Relaxed point defects in TaC8Zr8Bi2Na (R-3m)

Each is one defect in a periodic cell, named by the atoms that it adds and removes. Nearby atoms may have rearranged, and its site needn't be the most stable one. Unless it was free, the lattice is the bulk crystal's, which may come from another functional.

One interstitial He atom (Bi8C32HeNa4Ta4Zr32), relaxed in r2SCAN with the lattice free:
81
Lattice="-6.6999 -0.0021 -0.1752 -3.3479 5.8034 -0.1753 15.9085 -9.1852 -30.896" pbc="T T T"
Ta 5.892 -3.405 -31.232
Ta 7.567 -6.306 -31.144
Ta 10.916 -6.305 -31.056
Ta 9.242 -3.403 -31.144
C 7.535 -4.353 -29.956
C 9.209 -7.254 -29.868
C 10.885 -4.352 -29.868
C 12.559 -7.253 -29.781
Zr 9.173 -5.298 -28.489
Zr 10.847 -8.2 -28.401
Zr 12.522 -5.297 -28.401
Zr 14.197 -8.199 -28.314
C 5.789 -3.345 -27.287
C 7.463 -6.246 -27.199
C 9.139 -3.344 -27.199
C 10.813 -6.245 -27.112
Zr 7.428 -4.291 -25.865
Zr 9.102 -7.193 -25.777
Zr 10.778 -4.29 -25.777
Zr 12.452 -7.192 -25.689
C 4.043 -2.337 -24.617
C 5.717 -5.238 -24.529
C 7.393 -2.336 -24.529
C 9.067 -5.237 -24.442
Zr 5.684 -3.284 -23.26
Zr 7.358 -6.186 -23.173
Zr 9.034 -3.283 -23.172
Zr 10.708 -6.185 -23.085
C 2.296 -1.328 -21.91
C 3.97 -4.23 -21.822
C 5.646 -1.327 -21.824
C 7.32 -4.229 -21.735
Zr 3.942 -2.277 -20.687
Zr 5.615 -5.179 -20.599
Zr 7.289 -2.275 -20.599
Zr 8.965 -5.18 -20.512
Bi 2.198 -3.207 -18.266
Bi 0.522 -0.306 -18.346
Bi 3.878 -0.306 -18.257
Bi 5.548 -3.203 -18.171
He 2.128 0.704 -15.739
Na 2.118 -1.34 -15.614
Na 3.7 -4.073 -15.531
Na 5.468 -1.224 -15.538
Na 7.242 -4.069 -15.438
Bi 0.373 -0.22 -13.046
Bi 3.725 -0.218 -12.958
Bi 2.049 -3.12 -12.942
Bi 5.399 -3.118 -12.871
Zr -3.043 1.752 -10.702
Zr -1.367 -1.148 -10.627
Zr 0.311 1.753 -10.614
Zr 1.983 -1.144 -10.526
C -1.396 0.806 -9.482
C 0.279 -2.099 -9.394
C 1.953 0.805 -9.388
C 3.626 -2.098 -9.307
Zr -4.784 2.761 -8.132
Zr -3.109 -0.142 -8.044
Zr 0.239 -0.141 -7.957
Zr -1.435 2.761 -8.043
C -3.143 1.813 -6.774
C -1.469 -1.089 -6.688
C 0.206 1.814 -6.687
C 1.88 -1.088 -6.599
Zr -6.528 3.767 -5.527
Zr -4.854 0.865 -5.44
Zr -1.504 0.867 -5.352
Zr -3.178 3.768 -5.439
C -4.889 2.821 -4.105
C -3.215 -0.081 -4.017
C -1.539 2.822 -4.018
C 0.135 -0.08 -3.93
Zr -8.273 4.774 -2.903
Zr -6.599 1.872 -2.816
Zr -4.923 4.775 -2.816
Zr -3.249 1.874 -2.728
C -6.635 3.829 -1.436
C -4.961 0.927 -1.348
C -1.611 0.928 -1.26
C -3.285 3.83 -1.348
